Relaxed structures: Cr(110) on Na2O(111) (antifluorite structure)

The metal film is strained to fit the substrate, and the learned potential PET-MAD placed it. DFT then relaxed the substrate's upper half and the film's two nearest planes, with the rest of the film rigid.

The substrate's slab alone (48 Na and 24 O atoms), relaxed in r2SCAN+rVV10:
72
Lattice="-7.7469 6.709 0 -7.7469 -6.709 0 0 0 28.1436" pbc="T T F"
Na -7.748 -4.474 5.5
Na -13.558 -1.12 5.5
Na -9.685 -1.12 5.5
Na -5.812 -1.12 5.5
Na -1.938 -1.12 5.5
Na -11.622 2.235 5.5
Na -7.748 2.235 5.5
Na -3.875 2.235 5.5
O -11.622 -2.238 6.307
O -7.748 -2.238 6.307
O -3.875 -2.238 6.307
O -13.558 1.116 6.307
O -9.685 1.116 6.307
O -5.812 1.117 6.307
O -1.938 1.117 6.307
O -7.748 4.471 6.307
Na -9.685 -3.356 7.095
Na -5.812 -3.356 7.095
Na -11.622 -0.002 7.095
Na -7.748 -0.002 7.095
Na -3.875 -0.002 7.095
Na -0.002 -0.002 7.095
Na -9.685 3.353 7.095
Na -5.812 3.353 7.095
Na -11.62 -2.237 8.681
Na -7.747 -2.237 8.681
Na -3.874 -2.237 8.681
Na -13.557 1.118 8.681
Na -9.684 1.118 8.681
Na -5.81 1.118 8.681
Na -1.937 1.118 8.681
Na -7.747 4.472 8.681
O -9.684 -3.354 9.472
O -5.81 -3.354 9.472
O -11.62 0 9.472
O -7.747 0 9.472
O -3.873 0 9.472
O 0 0 9.472
O -9.684 3.355 9.472
O -5.81 3.354 9.472
Na -7.747 -4.473 10.263
Na -13.557 -1.119 10.263
Na -9.684 -1.119 10.263
Na -5.811 -1.119 10.263
Na -1.937 -1.119 10.263
Na -11.621 2.236 10.263
Na -7.747 2.236 10.263
Na -3.874 2.236 10.263
Na -9.685 -3.356 11.848
Na -5.812 -3.356 11.848
Na -11.622 -0.001 11.848
Na -7.748 -0.001 11.848
Na -3.875 -0.001 11.848
Na -0.002 -0.001 11.848
Na -9.685 3.353 11.848
Na -5.812 3.353 11.848
O -7.749 -4.475 12.636
O -13.559 -1.12 12.636
O -9.685 -1.12 12.636
O -5.812 -1.12 12.636
O -1.938 -1.12 12.636
O -11.622 2.234 12.636
O -7.749 2.234 12.636
O -3.875 2.234 12.636
Na -11.623 -2.238 13.443
Na -7.75 -2.238 13.443
Na -3.877 -2.238 13.443
Na -13.56 1.116 13.443
Na -9.687 1.116 13.443
Na -5.813 1.116 13.443
Na -1.94 1.116 13.443
Na -7.75 4.471 13.443

The strained film alone (64 Cr atoms), relaxed in r2SCAN+rVV10:
64
Lattice="-7.7469 6.709 0 -7.7469 -6.709 0 0 0 28.1436" pbc="T T F"
Cr -7.561 -5.699 15.769
Cr -9.498 -4.022 15.769
Cr -6.593 -3.183 15.769
Cr -11.434 -2.344 15.769
Cr -3.687 -2.345 15.769
Cr -8.529 -1.506 15.769
Cr -13.371 -0.667 15.769
Cr -5.624 -0.667 15.769
Cr -10.466 0.171 15.769
Cr -2.719 0.171 15.769
Cr -7.561 1.01 15.769
Cr -12.403 1.849 15.769
Cr -4.656 1.849 15.769
Cr -9.498 2.687 15.769
Cr -6.592 3.526 15.769
Cr -8.529 5.203 15.769
Cr -6.108 -5.28 17.829
Cr -8.045 -3.603 17.829
Cr -5.14 -2.764 17.829
Cr -9.982 -1.925 17.829
Cr -2.235 -1.925 17.829
Cr -7.077 -1.087 17.829
Cr -11.919 -0.248 17.829
Cr -4.172 -0.248 17.829
Cr -9.013 0.591 17.829
Cr -1.267 0.591 17.829
Cr -6.108 1.429 17.829
Cr -10.95 2.268 17.829
Cr -3.203 2.268 17.829
Cr -8.045 3.106 17.829
Cr -5.14 3.945 17.829
Cr -7.077 5.622 17.829
Cr -7.561 -5.699 19.898
Cr -9.498 -4.022 19.898
Cr -6.593 -3.183 19.898
Cr -11.435 -2.345 19.898
Cr -3.688 -2.345 19.898
Cr -8.529 -1.506 19.898
Cr -13.371 -0.667 19.898
Cr -5.624 -0.667 19.898
Cr -10.466 0.171 19.898
Cr -2.719 0.171 19.898
Cr -7.561 1.01 19.898
Cr -12.403 1.848 19.898
Cr -4.656 1.848 19.898
Cr -9.498 2.687 19.898
Cr -6.593 3.526 19.898
Cr -8.53 5.203 19.898
Cr -6.109 -5.28 21.981
Cr -8.045 -3.603 21.981
Cr -5.14 -2.764 21.981
Cr -9.982 -1.925 21.981
Cr -2.235 -1.925 21.981
Cr -7.077 -1.087 21.981
Cr -11.919 -0.248 21.981
Cr -4.172 -0.248 21.981
Cr -9.014 0.591 21.981
Cr -1.267 0.591 21.981
Cr -6.109 1.429 21.981
Cr -10.95 2.268 21.981
Cr -3.203 2.268 21.981
Cr -8.045 3.106 21.981
Cr -5.14 3.945 21.981
Cr -7.077 5.622 21.981
